Relaxed structures from a DFT study of these cases:
- tetrakis(dimethylamido)hafnium adsorbed on a full inhibitor layer of butanethiol (bound by BuSH → C4H9S* + ½ H2; 6.1 per nm²) on bare Cu(111)
- the reaction [C4H9S]* + Hf(NMe2)4 → NMe2* + [C4H9S]Hf(NMe2)3 (Hf(NMe2)4 = tetrakis(dimethylamido)hafnium) at a full inhibitor layer of butanethiol (bound by BuSH → C4H9S* + ½ H2; 6.1 per nm²) on bare Cu(111)
- the reaction Hf(NMe2)4 → C8H23HfN4* + H* (by C-H scission; Hf(NMe2)4 = tetrakis(dimethylamido)hafnium) at a full inhibitor layer of butanethiol (bound by BuSH → C4H9S* + ½ H2; 6.1 per nm²) on bare Cu(111)
- the reaction Hf(NMe2)4 → Hf(NMe2)3* + NMe2* (Hf(NMe2)4 = tetrakis(dimethylamido)hafnium) at a full inhibitor layer of butanethiol (bound by BuSH → C4H9S* + ½ H2; 6.1 per nm²) on bare Cu(111)
- tetrakis(dimethylamido)hafnium adsorbed on a full inhibitor layer of butanethiol (bound by BuSH → C4H9S* + ½ H2; 6.1 per nm²), less one molecule per cell, on bare Cu(111)
- the reaction Hf(NMe2)4 → C8H23HfN4* + H* (by C-H scission; Hf(NMe2)4 = tetrakis(dimethylamido)hafnium) at a full inhibitor layer of butanethiol (bound by BuSH → C4H9S* + ½ H2; 6.1 per nm²), less one molecule per cell, on bare Cu(111)
- the reaction [C4H9S]* + Hf(NMe2)4 → NMe2* + [C4H9S]Hf(NMe2)3 (Hf(NMe2)4 = tetrakis(dimethylamido)hafnium) at a full inhibitor layer of butanethiol (bound by BuSH → C4H9S* + ½ H2; 6.1 per nm²), less one molecule per cell, on bare Cu(111)
- the reaction Hf(NMe2)4 → Hf(NMe2)3* + NMe2* (Hf(NMe2)4 = tetrakis(dimethylamido)hafnium) at a full inhibitor layer of butanethiol (bound by BuSH → C4H9S* + ½ H2; 6.1 per nm²), less one molecule per cell, on bare Cu(111)

They can include metastable forms and reference structures, such as a clean host or a free molecule. Learned potentials proposed many of the starting structures, and made any amorphous part.

A slab (C40Cu108H96HfN4S8), relaxed in r2SCAN+rVV10 with the first 54 atoms held:
257
Lattice="13.0813 0 0 -6.5407 11.3288 0 0 0 32.5" pbc="T T F"
Cu 2.907 0 6
Cu 7.267 0 6
Cu 11.628 0 6
Cu 0.727 1.259 6
Cu 5.087 1.259 6
Cu 9.448 1.259 6
Cu -1.454 2.518 6
Cu 2.907 2.518 6
Cu 7.267 2.518 6
Cu 0.727 3.776 6
Cu 5.087 3.776 6
Cu 9.448 3.776 6
Cu -1.454 5.035 6
Cu 2.907 5.035 6
Cu 7.267 5.035 6
Cu -3.634 6.294 6
Cu 0.727 6.294 6
Cu 5.087 6.294 6
Cu -1.454 7.553 6
Cu 2.907 7.553 6
Cu 7.267 7.553 6
Cu -3.634 8.811 6
Cu 0.727 8.811 6
Cu 5.087 8.811 6
Cu -5.814 10.07 6
Cu -1.453 10.07 6
Cu 2.907 10.07 6
Cu 1.454 0 8.056
Cu 5.814 0 8.056
Cu 10.174 0 8.056
Cu -0.727 1.259 8.056
Cu 3.634 1.259 8.056
Cu 7.994 1.259 8.056
Cu 1.454 2.518 8.056
Cu 5.814 2.518 8.056
Cu 10.174 2.518 8.056
Cu -0.727 3.776 8.056
Cu 3.634 3.776 8.056
Cu 7.994 3.776 8.056
Cu -2.907 5.035 8.056
Cu 1.454 5.035 8.056
Cu 5.814 5.035 8.056
Cu -0.727 6.294 8.056
Cu 3.634 6.294 8.056
Cu 7.994 6.294 8.056
Cu -2.907 7.553 8.056
Cu 1.454 7.553 8.056
Cu 5.814 7.553 8.056
Cu -5.087 8.811 8.056
Cu -0.727 8.811 8.056
Cu 3.634 8.811 8.056
Cu -2.907 10.07 8.056
Cu 1.454 10.07 8.056
Cu 5.814 10.07 8.056
Cu 2.172 1.248 10.135
Cu 6.528 1.245 10.136
Cu 10.886 1.244 10.131
Cu 0.002 2.522 10.089
Cu 4.362 2.526 10.117
Cu 8.718 2.522 10.103
Cu 2.186 3.749 10.087
Cu 6.521 3.748 10.106
Cu 10.893 3.747 10.087
Cu -0.03 5.026 10.077
Cu 4.34 5.024 10.128
Cu 8.724 5.027 10.101
Cu -2.19 6.306 10.088
Cu 2.184 6.298 10.084
Cu 6.519 6.303 10.103
Cu 0.002 7.529 10.097
Cu 4.361 7.521 10.114
Cu 8.72 7.53 10.104
Cu -2.192 8.809 10.137
Cu 2.168 8.802 10.137
Cu 6.529 8.806 10.135
Cu -4.36 10.066 10.094
Cu 0.001 10.062 10.101
Cu 4.361 10.061 10.092
Cu -2.175 11.317 10.1
Cu 2.182 11.313 10.095
Cu 6.544 11.313 10.095
Cu 0.728 1.288 12.143
Cu -1.435 2.572 12.131
Cu 0.727 3.803 12.13
Cu -1.467 5.032 12.086
Cu 2.862 5.027 12.142
Cu 7.287 5.029 12.055
Cu 0.729 6.254 12.135
Cu -1.433 7.492 12.142
Cu 5.093 8.774 12.148
Cu -5.802 10.119 12.143
Cu 2.914 10.118 12.135
Cu -3.626 11.267 12.136
Cu 0.738 11.263 12.139
Cu 5.095 11.261 12.134
Cu 5.098 1.279 12.157
Cu 9.45 1.27 12.15
Cu 2.893 2.575 12.169
Cu 7.267 2.584 12.158
Cu 5.088 3.788 12.221
Cu 9.467 3.754 12.174
Cu -3.613 6.307 12.179
Cu 5.09 6.27 12.217
Cu 2.894 7.476 12.16
Cu 7.268 7.475 12.155
Cu -3.627 8.79 12.153
Cu 0.728 8.767 12.16
Cu -1.442 10.115 12.157
H 1.445 5.026 13.134
S 3.565 1.243 13.903
S 12.25 1.248 13.893
S 7.894 1.262 13.908
S -0.802 8.799 13.935
S 3.547 8.824 13.893
S 7.914 8.796 13.911
S 10.063 5.023 14.018
S 5.007 5.037 14.15
H 7.199 4.131 14.619
H -0.833 5.876 14.647
H 7.222 5.9 14.59
H -0.886 4.104 14.718
C 6.667 5.028 14.95
C -1.428 5.019 14.976
H 0.989 0.402 15.229
H 1.044 9.634 15.24
H 5.389 9.643 15.207
H 5.422 0.593 15.292
H 9.761 0.558 15.258
C 0.326 1.266 15.333
H 0.936 2.169 15.252
H 5.154 2.35 15.309
H 9.562 2.319 15.275
H -3.478 7.783 15.288
H 0.932 7.873 15.333
H 5.258 7.873 15.275
C 4.695 8.808 15.34
H -3.316 9.548 15.257
C 4.664 1.374 15.386
C 9.032 1.365 15.362
C -4.028 8.726 15.369
C 0.353 8.799 15.385
C -1.702 5.094 16.464
C 6.597 5.056 16.466
H 11.979 0.324 16.624
C -0.48 1.227 16.616
H -1.178 2.073 16.634
H 8.541 4.189 16.63
H 8.542 5.924 16.617
C 3.908 8.913 16.632
H 3.295 9.823 16.612
H 3.335 0.271 16.66
H 7.713 0.297 16.674
C 3.849 1.241 16.658
C 8.24 1.259 16.652
H 3.066 2.007 16.67
H 7.46 2.031 16.669
H -2.275 6.001 16.686
H 7.499 8.035 16.681
H -1.181 8.124 16.732
H 3.207 8.072 16.699
C -4.825 8.827 16.656
C -0.429 8.92 16.68
H -5.378 9.774 16.663
H -0.986 9.865 16.677
H -2.33 4.25 16.77
H 6.035 4.183 16.826
H 6.043 5.944 16.798
H 0.235 5.906 16.943
C 8.013 5.06 17.03
H 0.132 4.165 17.073
C -0.416 5.091 17.279
H 3.283 4.926 17.46
H 1.104 0.426 17.835
H 9.934 0.662 17.84
H 1.018 2.166 17.832
H -3.146 9.48 17.837
H 1.27 9.594 17.819
H 5.52 9.753 17.793
H 5.546 0.679 17.864
C 0.398 1.263 17.859
C 4.698 1.371 17.92
C 9.118 1.391 17.892
H 9.597 2.377 17.892
H -3.453 7.76 17.928
H 5.413 8.016 17.873
C -3.949 8.738 17.903
C 0.466 8.857 17.916
C 4.805 8.927 17.865
H 5.132 2.378 17.956
H 0.962 7.88 17.957
H 1.926 4.006 18.374
C 2.861 4.545 18.386
C 8.124 5.071 18.546
C -0.692 5.224 18.77
H 5.504 4.841 18.931
H 9.171 5.103 18.859
H 7.68 4.174 18.988
H 7.625 5.941 18.981
H -1.242 6.146 18.98
H 4.643 6.391 19.031
H -1.298 4.39 19.135
H 3.5 0.093 19.207
H 7.923 0.186 19.246
C 3.904 1.109 19.195
C -0.402 1.232 19.151
C 8.336 1.196 19.184
H 7.494 1.891 19.238
H -1.133 2.045 19.177
H 3.277 8.234 19.242
C -4.738 8.948 19.19
C 4.013 9.04 19.162
C -0.297 9.105 19.211
H -5.193 9.942 19.215
H 3.463 9.984 19.205
H -0.74 10.105 19.223
H 12.128 0.294 19.259
H 3.058 1.798 19.277
H 7.533 8.22 19.278
H -1.113 8.388 19.334
H 0.232 5.247 19.352
N 3.492 4.694 19.548
C 4.765 5.409 19.497
H 0.252 1.344 20.017
H 4.664 8.992 20.039
H 4.527 1.23 20.086
H 8.963 1.357 20.065
H -4.101 8.849 20.072
H 0.357 9.021 20.083
H 5.162 5.574 20.509
H 6.23 3.295 20.775
H 1.582 6.528 20.899
H -0.447 2.967 21.623
Hf 3.244 4.245 21.583
H 2.412 7.915 21.604
C 6.161 2.991 21.821
C 1.959 6.942 21.842
H 1.094 1.009 21.865
H 6.308 1.902 21.859
H 0.2 4.589 21.893
N 1.639 3.056 21.967
H 2.8 1.316 22.205
C 0.293 3.543 22.195
C 1.786 1.676 22.396
N 4.885 3.376 22.378
H 7 3.454 22.362
N 2.918 6.047 22.461
H 1.09 7.13 22.491
H 0.012 3.476 23.258
H 1.58 1.562 23.471
H 3.999 7.557 23.469
C 3.478 6.608 23.669
C 4.742 2.984 23.768
H 4.849 1.897 23.899
H 4.2 5.921 24.114
H 3.75 3.26 24.151
H 5.488 3.473 24.411
H 2.702 6.818 24.42

A slab (C40Cu108H96HfN4S8, net moment 0.9 μB), relaxed in r2SCAN+rVV10 with the first 54 atoms held:
257
Lattice="13.0813 0 0 -6.5407 11.3288 0 0 0 32.5" pbc="T T F"
Cu 2.907 0 6
Cu 7.267 0 6
Cu 11.628 0 6
Cu 0.727 1.259 6
Cu 5.087 1.259 6
Cu 9.448 1.259 6
Cu -1.454 2.518 6
Cu 2.907 2.518 6
Cu 7.267 2.518 6
Cu 0.727 3.776 6
Cu 5.087 3.776 6
Cu 9.448 3.776 6
Cu -1.454 5.035 6
Cu 2.907 5.035 6
Cu 7.267 5.035 6
Cu -3.634 6.294 6
Cu 0.727 6.294 6
Cu 5.087 6.294 6
Cu -1.454 7.553 6
Cu 2.907 7.553 6
Cu 7.267 7.553 6
Cu -3.634 8.811 6
Cu 0.727 8.811 6
Cu 5.087 8.811 6
Cu -5.814 10.07 6
Cu -1.453 10.07 6
Cu 2.907 10.07 6
Cu 1.454 0 8.056
Cu 5.814 0 8.056
Cu 10.174 0 8.056
Cu -0.727 1.259 8.056
Cu 3.634 1.259 8.056
Cu 7.994 1.259 8.056
Cu 1.454 2.518 8.056
Cu 5.814 2.518 8.056
Cu 10.174 2.518 8.056
Cu -0.727 3.776 8.056
Cu 3.634 3.776 8.056
Cu 7.994 3.776 8.056
Cu -2.907 5.035 8.056
Cu 1.454 5.035 8.056
Cu 5.814 5.035 8.056
Cu -0.727 6.294 8.056
Cu 3.634 6.294 8.056
Cu 7.994 6.294 8.056
Cu -2.907 7.553 8.056
Cu 1.454 7.553 8.056
Cu 5.814 7.553 8.056
Cu -5.087 8.811 8.056
Cu -0.727 8.811 8.056
Cu 3.634 8.811 8.056
Cu -2.907 10.07 8.056
Cu 1.454 10.07 8.056
Cu 5.814 10.07 8.056
Cu 2.172 1.248 10.135
Cu 6.528 1.245 10.136
Cu 10.885 1.244 10.131
Cu 0.002 2.522 10.088
Cu 4.362 2.526 10.119
Cu 8.718 2.522 10.103
Cu 2.187 3.748 10.088
Cu 6.521 3.748 10.105
Cu 10.893 3.748 10.087
Cu -0.031 5.026 10.078
Cu 4.34 5.025 10.126
Cu 8.723 5.028 10.102
Cu -2.19 6.307 10.089
Cu 2.185 6.298 10.084
Cu 6.52 6.303 10.102
Cu 0.003 7.529 10.096
Cu 4.361 7.522 10.113
Cu 8.72 7.53 10.104
Cu -2.191 8.809 10.137
Cu 2.169 8.802 10.136
Cu 6.53 8.806 10.134
Cu -4.36 10.066 10.094
Cu 0.001 10.063 10.102
Cu 4.362 10.062 10.092
Cu -2.175 11.317 10.101
Cu 2.181 11.314 10.096
Cu 6.544 11.313 10.096
Cu 0.727 1.289 12.144
Cu -1.435 2.574 12.131
Cu 0.727 3.803 12.13
Cu -1.467 5.033 12.088
Cu 2.863 5.026 12.143
Cu 7.285 5.03 12.056
Cu 0.729 6.254 12.134
Cu -1.433 7.491 12.142
Cu 5.093 8.775 12.147
Cu -5.803 10.12 12.142
Cu 2.914 10.12 12.135
Cu -3.627 11.267 12.137
Cu 0.738 11.263 12.141
Cu 5.096 11.261 12.135
Cu 5.1 1.279 12.16
Cu 9.45 1.272 12.151
Cu 2.892 2.573 12.174
Cu 7.267 2.587 12.156
Cu 5.087 3.788 12.219
Cu 9.466 3.755 12.175
Cu -3.614 6.308 12.18
Cu 5.09 6.271 12.215
Cu 2.894 7.475 12.16
Cu 7.267 7.475 12.152
Cu -3.625 8.79 12.152
Cu 0.731 8.767 12.158
Cu -1.443 10.116 12.158
H 1.444 5.026 13.132
S 3.573 1.24 13.902
S 12.246 1.25 13.889
S 7.895 1.267 13.903
S -0.795 8.799 13.928
S 3.546 8.824 13.887
S 7.918 8.792 13.904
S 10.068 5.025 14.016
S 5.009 5.038 14.143
H 7.2 4.133 14.618
H 7.221 5.903 14.592
H -0.882 4.106 14.717
H -0.831 5.878 14.651
C 6.667 5.03 14.949
C -1.425 5.02 14.978
H 0.976 0.393 15.228
H 1.042 9.63 15.248
H 5.39 9.63 15.207
H 5.421 0.598 15.304
H 9.751 0.56 15.264
C 0.316 1.257 15.335
H 0.928 2.16 15.26
H 9.554 2.322 15.281
H 5.14 2.353 15.325
H -3.488 7.771 15.29
H 0.927 7.868 15.338
H 5.243 7.862 15.277
C 4.689 8.803 15.339
H -3.318 9.536 15.262
C 4.657 1.374 15.397
C 9.023 1.368 15.366
C -4.034 8.717 15.369
C 0.35 8.796 15.387
C -1.697 5.089 16.468
C 6.593 5.054 16.465
H 11.962 0.314 16.618
C -0.494 1.215 16.615
H -1.189 2.064 16.636
H 8.536 4.184 16.628
H 8.54 5.92 16.616
C 3.897 8.916 16.627
H 3.297 9.835 16.608
H 3.331 0.257 16.662
H 7.693 0.303 16.67
C 3.838 1.23 16.665
C 8.224 1.263 16.652
H 3.051 1.992 16.679
H 7.449 2.038 16.67
H -2.267 5.996 16.697
H 7.482 8.032 16.672
H -1.193 8.118 16.723
H 3.185 8.084 16.69
C -4.838 8.82 16.652
C -0.443 8.916 16.676
H -5.385 9.77 16.658
H -1.003 9.86 16.667
H -2.326 4.244 16.771
H 6.031 4.182 16.825
H 6.04 5.941 16.8
H 0.244 5.893 16.946
C 8.01 5.056 17.029
H 0.141 4.152 17.055
C -0.406 5.076 17.276
H 3.294 4.859 17.466
H 1.086 0.405 17.833
H 9.915 0.654 17.84
H 1.003 2.145 17.837
H -3.16 9.463 17.839
H 1.243 9.602 17.828
H 5.514 9.734 17.797
H 5.537 0.674 17.87
C 0.382 1.244 17.859
C 4.686 1.361 17.929
C 9.101 1.385 17.895
H 9.583 2.371 17.9
H -3.475 7.743 17.925
H 5.388 7.997 17.871
C -3.966 8.724 17.901
C 0.443 8.858 17.919
C 4.79 8.915 17.863
H 5.111 2.372 17.971
H 0.945 7.885 17.963
H 1.933 3.927 18.363
C 2.857 4.483 18.386
C 8.12 5.066 18.545
C -0.669 5.189 18.771
H 9.167 5.098 18.858
H 7.675 4.169 18.986
H 5.492 4.825 18.96
H 7.619 5.935 18.98
H -1.205 6.114 19.001
H 4.608 6.364 19.047
H -1.282 4.357 19.128
H 3.488 0.073 19.207
H 7.895 0.179 19.238
C 3.893 1.089 19.202
C -0.42 1.211 19.15
C 8.317 1.187 19.185
H 7.482 1.888 19.248
H -1.151 2.024 19.177
H 3.261 8.223 19.238
C -4.756 8.934 19.187
C 3.996 9.029 19.158
C -0.334 9.099 19.207
H -5.209 9.929 19.213
H 3.446 9.974 19.2
H -0.795 10.091 19.208
H 12.111 0.272 19.257
H 3.05 1.78 19.294
H 0.261 5.19 19.344
H 7.514 8.207 19.275
H -1.136 8.368 19.327
C 4.739 5.384 19.518
N 3.477 4.653 19.576
H 0.233 1.323 20.016
H 4.645 8.981 20.036
H 4.519 1.202 20.093
H 8.947 1.333 20.066
H -4.119 8.834 20.069
H 0.316 9.031 20.083
H 5.137 5.562 20.528
H 6.189 3.276 20.796
H 1.576 6.577 20.883
H -0.488 2.981 21.618
Hf 3.206 4.242 21.588
H 2.425 7.939 21.619
C 1.944 6.973 21.837
H 1.04 1.003 21.876
H 6.307 1.917 21.92
C 6.128 3.001 21.85
H 0.175 4.595 21.902
N 1.599 3.048 21.97
H 2.748 1.303 22.212
C 0.257 3.546 22.197
C 1.736 1.67 22.402
N 4.842 3.365 22.396
H 6.955 3.501 22.377
N 2.865 6.047 22.465
H 1.067 7.177 22.47
H -0.029 3.474 23.257
H 1.531 1.559 23.479
H 3.954 7.524 23.514
C 3.412 6.582 23.691
C 4.7 2.98 23.787
H 4.815 1.895 23.926
H 4.115 5.877 24.14
H 3.706 3.25 24.166
H 5.441 3.479 24.429
H 2.626 6.796 24.431
